Relaxed point defects in Ti3PdZn2 (P4mm)

Each is one defect in a periodic cell, named by the atoms that it adds and removes. Nearby atoms may have rearranged, and its site needn't be the most stable one. Unless it was free, the lattice is the bulk crystal's, which may come from another functional.

One Zn vacancy (Pd9Ti27Zn17), relaxed in PBEsol:
53
Lattice="0 -9.5454 0 -3.1818 -3.1818 8.9538 -9.5454 3.1818 0" pbc="T T T"
Zn -1.662 -7.955 1.409
Zn -7.92 -4.745 1.44
Zn -1.564 -1.611 1.412
Zn -7.949 1.6 1.423
Zn -4.759 -7.973 1.51
Zn -1.601 -4.76 1.505
Zn -7.945 -1.634 1.523
Zn -4.744 -4.743 1.555
Zn -4.832 -1.612 1.556
Ti -9.551 -6.339 2.86
Ti -3.156 -9.583 3.02
Ti -6.378 -6.358 3.028
Ti -3.139 -6.402 3.038
Ti -9.574 -3.232 3.018
Ti -3.133 -3.112 3.049
Ti -9.526 0.027 3.018
Ti -6.428 0.046 3.04
Ti -6.406 -3.245 3.07
Ti -4.767 -7.965 4.628
Ti -4.719 -4.779 4.631
Ti -11.129 -1.579 4.626
Ti -7.972 -1.611 4.632
Ti -4.827 -1.584 4.63
Ti -10.993 -7.828 4.699
Ti -8.075 -7.823 4.692
Ti -11.034 -4.907 4.698
Ti -8.096 -4.902 4.703
Zn -3.215 -9.577 6.125
Zn -6.411 -9.51 6.08
Zn -3.142 -6.402 6.087
Zn -6.332 -6.347 6.111
Zn -9.57 -3.167 6.128
Zn -6.391 -3.244 6.073
Zn -3.155 -3.12 6.072
Zn -9.531 -0.022 6.128
Pd -4.851 -11.147 7.498
Pd -4.779 -7.955 7.512
Pd -11.087 -7.922 7.501
Pd -7.98 -7.904 7.493
Pd -11.115 -4.83 7.504
Pd -7.997 -4.806 7.495
Pd -4.716 -4.771 7.495
Pd -11.152 -1.573 7.512
Pd -7.938 -1.618 7.516
Ti -3.172 -12.685 8.871
Ti -3.196 -9.557 8.913
Ti -9.518 -9.532 8.923
Ti -6.406 -9.511 8.9
Ti -9.531 -6.363 8.877
Ti -6.378 -6.352 8.91
Ti -12.695 -3.219 8.903
Ti -9.55 -3.203 8.917
Ti -6.396 -3.239 8.903
